Relaxed structures from a DFT study of Hf(NMe2)4 adsorbed on bare amorphous InGaZnO4

They can include metastable forms and reference structures, such as a clean host or a free molecule. Learned potentials proposed many of the starting structures, and made any amorphous part.

A slab (C8Ga12H30HfIn12N4O51Zn12), relaxed in r2SCAN+rVV10 with the first 49 atoms held:
130
Lattice="10.829 0 0 0.3179 10.7511 0 0 0 35" pbc="T T F"
H 6.159 1.301 5.038
H 9.985 6.903 5
O 6.706 1.677 5.732
H 1.831 8.44 5.737
O 10.09 6.826 5.95
O 8.868 9.608 6.05
H 6.772 5.285 6.134
O 2.513 8.651 6.381
H 3.297 10.146 6.561
Zn 3.717 7.121 6.902
Zn 6.086 3.032 7.03
O 6.423 4.947 6.963
O 2.601 5.678 7.016
In 7.698 0.346 7.124
Zn 0.766 6.134 7.088
Ga 9.493 8.29 7.071
O 3.888 10.652 7.162
O 5.386 7.717 7.442
O 4.489 2.702 8.114
O 0.259 7.92 8.051
O 1.716 3.176 8.243
Zn 1.709 9.127 8.236
Ga 4.83 9.322 8.173
O 7.258 2.042 8.269
In 2.622 1.39 8.402
H 9.552 5.044 8.396
O 10.501 5.272 8.447
O 6.345 10.305 8.376
O 8.415 7.617 8.45
In 3.377 4.463 8.578
In 6.727 6.307 8.645
O 9.246 10.389 8.787
O 0.994 0.127 8.881
O 3.435 8.629 9.243
In 5.629 1.426 9.6
O 8.09 4.944 9.619
O 4.987 5.459 9.582
Ga 10.218 0.599 9.681
O 9.913 2.411 9.734
Zn 8.079 2.971 9.749
In 10.23 7.105 9.838
In 7.68 9.351 9.783
In 0.573 3.853 9.89
O 3.678 0.929 10.12
O 2.184 5.177 10.183
Zn 4.381 7.154 10.381
O 6.287 7.765 10.385
O 6.467 2.804 10.964
Zn 2.419 8.977 10.968
O 6.571 0.072 11.015
O 8.856 8.273 11.113
O 0.619 8.369 11.059
O 10.415 5.472 11.203
Zn 5.755 4.585 11.262
O 1.484 2.441 11.387
O 9.974 0.26 11.532
Ga 8.704 4.901 11.511
Ga 2.941 1.298 11.8
O 3.274 7.348 11.935
Ga 7.174 7.539 12.079
Ga 10.181 9.222 12.126
In 2.453 5.419 12.192
O 7.18 5.7 12.153
O 2.935 10.263 12.269
O 8.974 3.303 12.447
O 4.312 4.595 12.545
In 6.481 1.266 12.641
In 10.624 2.002 12.626
O 4.373 1.71 12.91
O 5.867 8.429 13.222
Zn 3.974 8.571 13.312
O 8.472 8.036 13.458
Ga 4.726 3.339 13.816
O 1.395 4.701 13.81
O 1.397 1.536 13.941
O 6.558 2.978 13.863
O 10.763 9.625 13.874
Zn 1.898 10.435 13.929
O 7.25 0.007 14.236
Ga 8.276 3.418 14.344
O 8.983 5.203 14.335
Ga 7.111 9.011 14.452
O 9.541 1.966 14.619
O 2.65 8.827 14.693
Zn 9.113 0.04 14.84
Ga 10.787 5.162 14.807
Zn 0.966 8.128 14.817
Ga 8.726 6.957 14.947
In 2.019 3.005 15.27
O 3.939 3.532 15.403
O 10.573 6.902 15.418
O 7.528 7.941 15.893
O 0.171 3.91 16.117
H 6.841 1.683 16.162
H 2.255 0.024 16.286
N 8.088 3.393 16.383
H 5.969 3.171 16.483
H 7.09 5.27 16.548
H 0.879 9.869 16.522
C 6.88 2.615 16.729
N 9.516 0.055 16.846
Hf 10.038 2.265 16.814
C 7.909 4.707 17.014
H 8.826 5.298 16.969
H 10.387 8.766 16.998
N 1.566 1.874 17.101
C 10.82 9.764 17.145
C 2.403 0.671 17.152
H 3.467 0.944 17.166
H 8.215 9.497 17.303
H 7.542 0.459 17.559
C 8.63 10.452 17.642
H 6.865 2.4 17.806
H 2.209 0.074 18.054
H 3.118 2.907 18.132
H 7.656 4.59 18.073
C 2.035 2.738 18.208
H 1.536 3.705 18.188
H 0.332 9.812 18.187
H 10.037 4.782 18.691
H 8.887 10.35 18.701
N 9.895 2.684 18.812
H 1.833 2.269 19.178
H 10.15 0.673 19.392
C 9.934 3.992 19.435
C 9.946 1.652 19.829
H 9.035 4.199 20.033
H 10.796 4.065 20.115
H 9.01 1.577 20.402
H 10.751 1.858 20.55

A slab (C8Ga12H30HfIn12N4O51Zn12), relaxed in r2SCAN+rVV10 with the first 49 atoms held:
130
Lattice="10.829 0 0 0.3179 10.7511 0 0 0 35" pbc="T T F"
H 6.159 1.301 5.038
H 9.985 6.903 5
O 6.706 1.677 5.732
H 1.831 8.44 5.737
O 10.09 6.826 5.95
O 8.868 9.608 6.05
H 6.772 5.285 6.134
O 2.513 8.651 6.381
H 3.297 10.146 6.561
Zn 3.717 7.121 6.902
Zn 6.086 3.032 7.03
O 6.423 4.947 6.963
O 2.601 5.678 7.016
In 7.698 0.346 7.124
Zn 0.766 6.134 7.088
Ga 9.493 8.29 7.071
O 3.888 10.652 7.162
O 5.386 7.717 7.442
O 4.489 2.702 8.114
O 0.259 7.92 8.051
O 1.716 3.176 8.243
Zn 1.709 9.127 8.236
Ga 4.83 9.322 8.173
O 7.258 2.042 8.269
In 2.622 1.39 8.402
H 9.552 5.044 8.396
O 10.501 5.272 8.447
O 6.345 10.305 8.376
O 8.415 7.617 8.45
In 3.377 4.463 8.578
In 6.727 6.307 8.645
O 9.246 10.389 8.787
O 0.994 0.127 8.881
O 3.435 8.629 9.243
In 5.629 1.426 9.6
O 8.09 4.944 9.619
O 4.987 5.459 9.582
Ga 10.218 0.599 9.681
O 9.913 2.411 9.734
Zn 8.079 2.971 9.749
In 10.23 7.105 9.838
In 7.68 9.351 9.783
In 0.573 3.853 9.89
O 3.678 0.929 10.12
O 2.184 5.177 10.183
Zn 4.381 7.154 10.381
O 6.287 7.765 10.385
O 6.467 2.804 10.964
Zn 2.419 8.977 10.968
O 6.571 0.072 11.015
O 8.856 8.273 11.113
O 0.619 8.37 11.058
O 10.415 5.472 11.203
Zn 5.755 4.585 11.263
O 1.483 2.441 11.386
O 9.974 0.26 11.532
Ga 8.704 4.901 11.511
Ga 2.94 1.298 11.8
O 3.274 7.349 11.935
Ga 7.173 7.538 12.079
Ga 10.181 9.223 12.125
In 2.452 5.419 12.192
O 7.179 5.7 12.153
O 2.933 10.263 12.269
O 8.974 3.304 12.447
O 4.312 4.595 12.545
In 6.48 1.266 12.641
In 10.624 2.002 12.626
O 4.372 1.709 12.91
O 5.866 8.428 13.222
Zn 3.973 8.572 13.313
O 8.471 8.036 13.458
Ga 4.724 3.339 13.816
O 1.394 4.701 13.81
O 1.396 1.537 13.942
O 6.556 2.977 13.862
O 10.763 9.624 13.873
Zn 1.896 10.436 13.929
O 7.249 0.006 14.235
Ga 8.275 3.417 14.344
O 8.981 5.202 14.335
Ga 7.11 9.011 14.452
O 9.539 1.965 14.619
O 2.65 8.828 14.694
Zn 9.113 0.038 14.839
Ga 10.785 5.161 14.806
Zn 0.966 8.128 14.818
Ga 8.725 6.957 14.947
In 2.018 3.005 15.271
O 3.938 3.533 15.403
O 10.572 6.901 15.416
O 7.527 7.94 15.893
O 0.168 3.91 16.116
H 6.847 1.675 16.16
H 2.256 0.027 16.296
N 8.086 3.39 16.382
H 5.967 3.16 16.478
H 7.083 5.265 16.541
H 0.881 9.86 16.51
C 6.88 2.607 16.727
N 9.522 0.051 16.844
Hf 10.036 2.263 16.814
C 7.901 4.704 17.011
H 8.817 5.298 16.967
H 10.388 8.761 16.99
N 1.563 1.879 17.105
C 10.824 9.757 17.137
C 2.4 0.676 17.162
H 3.464 0.95 17.178
H 8.217 9.498 17.302
H 7.553 0.46 17.571
C 8.639 10.449 17.645
H 6.864 2.394 17.804
H 2.204 0.081 18.063
H 3.111 2.92 18.132
H 7.646 4.589 18.069
C 2.03 2.748 18.209
H 1.527 3.713 18.186
H 0.341 9.801 18.178
H 9.998 4.774 18.705
H 8.902 10.339 18.702
N 9.888 2.674 18.813
H 1.829 2.28 19.181
H 10.181 0.665 19.38
C 9.907 3.978 19.444
C 9.961 1.637 19.823
H 9.004 4.168 20.042
H 10.767 4.061 20.125
H 9.028 1.541 20.398
H 10.763 1.852 20.543

A slab (C8Ga12H30HfIn12N4O51Zn12), relaxed in r2SCAN+rVV10 with the first 49 atoms held:
130
Lattice="10.829 0 0 0.3179 10.7511 0 0 0 35" pbc="T T F"
H 6.159 1.301 5.038
H 9.985 6.903 5
O 6.706 1.677 5.732
H 1.831 8.44 5.737
O 10.09 6.826 5.95
O 8.868 9.608 6.05
H 6.772 5.285 6.134
O 2.513 8.651 6.381
H 3.297 10.146 6.561
Zn 3.717 7.121 6.902
Zn 6.086 3.032 7.03
O 6.423 4.947 6.963
O 2.601 5.678 7.016
In 7.698 0.346 7.124
Zn 0.766 6.134 7.088
Ga 9.493 8.29 7.071
O 3.888 10.652 7.162
O 5.386 7.717 7.442
O 4.489 2.702 8.114
O 0.259 7.92 8.051
O 1.716 3.176 8.243
Zn 1.709 9.127 8.236
Ga 4.83 9.322 8.173
O 7.258 2.042 8.269
In 2.622 1.39 8.402
H 9.552 5.044 8.396
O 10.501 5.272 8.447
O 6.345 10.305 8.376
O 8.415 7.617 8.45
In 3.377 4.463 8.578
In 6.727 6.307 8.645
O 9.246 10.389 8.787
O 0.994 0.127 8.881
O 3.435 8.629 9.243
In 5.629 1.426 9.6
O 8.09 4.944 9.619
O 4.987 5.459 9.582
Ga 10.218 0.599 9.681
O 9.913 2.411 9.734
Zn 8.079 2.971 9.749
In 10.23 7.105 9.838
In 7.68 9.351 9.783
In 0.573 3.853 9.89
O 3.678 0.929 10.12
O 2.184 5.177 10.183
Zn 4.381 7.154 10.381
O 6.287 7.765 10.385
O 6.467 2.804 10.964
Zn 2.419 8.977 10.968
O 6.57 0.071 11.015
O 8.856 8.273 11.113
O 0.619 8.37 11.058
O 10.415 5.472 11.203
Zn 5.755 4.585 11.263
O 1.483 2.441 11.389
O 9.974 0.26 11.532
Ga 8.704 4.901 11.511
Ga 2.94 1.298 11.8
O 3.273 7.349 11.935
Ga 7.173 7.538 12.079
Ga 10.182 9.223 12.125
In 2.452 5.419 12.192
O 7.179 5.7 12.152
O 2.931 10.264 12.269
O 8.975 3.304 12.447
O 4.311 4.594 12.545
In 6.479 1.265 12.641
In 10.624 2.001 12.628
O 4.372 1.709 12.91
O 5.864 8.428 13.221
Zn 3.972 8.571 13.314
O 8.47 8.037 13.458
Ga 4.724 3.339 13.816
O 1.395 4.704 13.812
O 1.395 1.539 13.947
O 6.556 2.977 13.861
O 10.763 9.625 13.872
Zn 1.898 10.438 13.931
O 7.248 0.006 14.236
Ga 8.274 3.417 14.342
O 8.98 5.202 14.336
Ga 7.107 9.01 14.452
O 9.538 1.964 14.618
O 2.649 8.829 14.695
Zn 9.111 0.037 14.84
Ga 10.784 5.163 14.806
Zn 0.965 8.13 14.818
Ga 8.723 6.957 14.947
In 2.018 3.009 15.274
O 3.94 3.533 15.404
O 10.57 6.903 15.416
O 7.524 7.939 15.892
O 0.165 3.912 16.115
H 6.869 1.654 16.159
H 2.275 0.041 16.308
N 8.085 3.386 16.379
H 5.969 3.127 16.474
H 7.062 5.251 16.532
H 0.895 9.881 16.496
C 6.889 2.588 16.724
N 9.527 0.051 16.844
Hf 10.036 2.265 16.813
C 7.884 4.698 17.006
H 8.794 5.301 16.966
H 10.417 8.766 16.984
N 1.565 1.889 17.111
C 10.843 9.767 17.128
C 2.411 0.692 17.174
H 3.472 0.974 17.195
H 8.235 9.483 17.305
H 7.563 0.441 17.595
C 8.654 10.433 17.653
H 6.875 2.376 17.802
H 2.215 0.097 18.076
H 3.103 2.944 18.14
H 7.625 4.582 18.063
C 2.022 2.764 18.214
H 1.512 3.725 18.188
H 0.367 9.814 18.167
H 9.971 4.778 18.704
H 8.929 10.315 18.706
N 9.879 2.677 18.811
H 1.824 2.298 19.187
H 10.192 0.67 19.377
C 9.885 3.981 19.442
C 9.958 1.639 19.82
H 8.979 4.163 20.038
H 10.742 4.07 20.126
H 9.024 1.533 20.39
H 10.755 1.863 20.544

A slab (C8Ga12H30HfIn12N4O51Zn12), relaxed in r2SCAN+rVV10 with the first 49 atoms held:
130
Lattice="10.829 0 0 0.3179 10.7511 0 0 0 35" pbc="T T F"
H 6.159 1.301 5.038
H 9.985 6.903 5
O 6.706 1.677 5.732
H 1.831 8.44 5.737
O 10.09 6.826 5.95
O 8.868 9.608 6.05
H 6.772 5.285 6.134
O 2.513 8.651 6.381
H 3.297 10.146 6.561
Zn 3.717 7.121 6.902
Zn 6.086 3.032 7.03
O 6.423 4.947 6.963
O 2.601 5.678 7.016
In 7.698 0.346 7.124
Zn 0.766 6.134 7.088
Ga 9.493 8.29 7.071
O 3.888 10.652 7.162
O 5.386 7.717 7.442
O 4.489 2.702 8.114
O 0.259 7.92 8.051
O 1.716 3.176 8.243
Zn 1.709 9.127 8.236
Ga 4.83 9.322 8.173
O 7.258 2.042 8.269
In 2.622 1.39 8.402
H 9.552 5.044 8.396
O 10.501 5.272 8.447
O 6.345 10.305 8.376
O 8.415 7.617 8.45
In 3.377 4.463 8.578
In 6.727 6.307 8.645
O 9.246 10.389 8.787
O 0.994 0.127 8.881
O 3.435 8.629 9.243
In 5.629 1.426 9.6
O 8.09 4.944 9.619
O 4.987 5.459 9.582
Ga 10.218 0.599 9.681
O 9.913 2.411 9.734
Zn 8.079 2.971 9.749
In 10.23 7.105 9.838
In 7.68 9.351 9.783
In 0.573 3.853 9.89
O 3.678 0.929 10.12
O 2.184 5.177 10.183
Zn 4.381 7.154 10.381
O 6.287 7.765 10.385
O 6.467 2.804 10.964
Zn 2.419 8.977 10.968
O 6.576 0.091 10.941
O 0.564 8.479 10.941
O 10.424 5.543 11.198
Zn 5.719 4.578 11.291
O 1.53 2.476 11.41
Ga 8.694 5.001 11.428
O 8.761 8.315 11.369
O 10.009 0.33 11.524
Ga 2.951 1.272 11.811
O 3.207 7.297 11.908
Ga 10.207 9.323 12.093
In 2.41 5.344 12.221
O 7.169 5.697 12.175
Ga 7.1 7.549 12.178
O 9.022 3.406 12.292
O 2.873 10.258 12.282
In 6.502 1.254 12.582
In 10.699 2.042 12.644
O 4.311 4.572 12.631
O 4.414 1.68 12.877
O 5.753 8.556 13.091
Zn 3.882 8.55 13.274
O 1.269 4.579 13.772
Ga 4.754 3.264 13.855
O 10.726 9.56 13.856
O 7.742 10.652 13.855
O 1.47 1.489 13.984
O 6.59 2.892 13.967
Ga 8.34 3.341 14.047
O 8.015 7.755 13.957
Zn 1.868 10.396 14.001
O 9.493 1.95 14.394
Ga 6.874 9.161 14.443
Zn 0.902 8.019 14.708
O 2.582 8.75 14.669
Zn 9.095 0.099 14.803
O 8.936 4.87 14.876
Ga 10.834 4.94 15.126
In 2.043 3.02 15.237
Ga 8.699 6.693 15.254
O 10.588 6.759 15.322
O 3.993 3.273 15.464
H 4.382 0.072 15.683
H 5.968 0.818 15.895
H 4.355 8.514 16.025
N 6.271 9.461 16.214
C 5.308 0.039 16.278
O 0.592 3.811 16.377
H 0.329 0.41 16.582
H 5.689 7.446 16.55
C 5.269 8.449 16.628
H 0.432 9.394 16.742
O 8.107 7.282 16.83
N 9.454 10.513 16.782
H 9.274 1.874 17.101
C 10.893 10.368 17.078
H 7.633 1.215 17.194
H 5.04 0.274 17.312
C 8.68 1.014 17.434
H 4.993 8.624 17.672
H 10.591 7.077 17.805
Hf 8.175 8.974 17.772
H 11.085 10.422 18.154
H 8.787 0.947 18.528
C 10.712 7.505 18.801
H 0.878 7.978 18.85
N 9.65 8.447 19.1
N 6.834 9.407 19.25
H 6.396 0.755 19.288
H 10.721 6.675 19.522
H 6.744 7.32 19.527
C 6.344 10.632 19.831
H 5.244 10.682 19.822
H 5.275 8.18 20.011
C 6.374 8.245 19.985
C 9.8 8.952 20.449
H 10.746 9.502 20.577
H 8.981 9.626 20.704
H 6.657 10.738 20.882
H 6.73 8.256 21.026
H 9.812 8.133 21.185

The free adsorbate (C8H24HfN4), relaxed in r2SCAN+rVV10:
37
C8H24HfN4
Hf 0.016 -0.035 0.005
C -2.424 0.681 -1.843
N -1.185 1.079 -1.215
C -0.814 2.433 -1.572
H -3.262 1.329 -1.541
H -2.36 0.73 -2.941
H -2.683 -0.346 -1.574
H -0.707 2.553 -2.662
H 0.144 2.706 -1.118
H -1.563 3.166 -1.236
C 0.355 -3.125 -0.698
N -0.402 -2.015 -0.17
C -1.689 -2.424 0.355
H -0.174 -3.625 -1.522
H 1.32 -2.781 -1.076
H 0.548 -3.888 0.071
H -2.23 -1.566 0.775
H -1.587 -3.165 1.162
H -2.332 -2.868 -0.421
C 3.081 0.794 0.249
N 1.947 0.318 -0.507
C 2.263 0.131 -1.91
H 2.806 0.934 1.295
H 3.453 1.756 -0.137
H 3.923 0.087 0.209
H 1.38 -0.209 -2.466
H 2.605 1.064 -2.383
H 3.052 -0.622 -2.057
C -0.67 1.86 2.364
N -0.235 0.547 1.939
C -0.083 -0.356 3.062
H -0.794 2.524 1.505
H -1.634 1.821 2.894
H 0.056 2.326 3.046
H 0.225 -1.348 2.721
H 0.676 0.004 3.772
H -1.023 -0.471 3.624
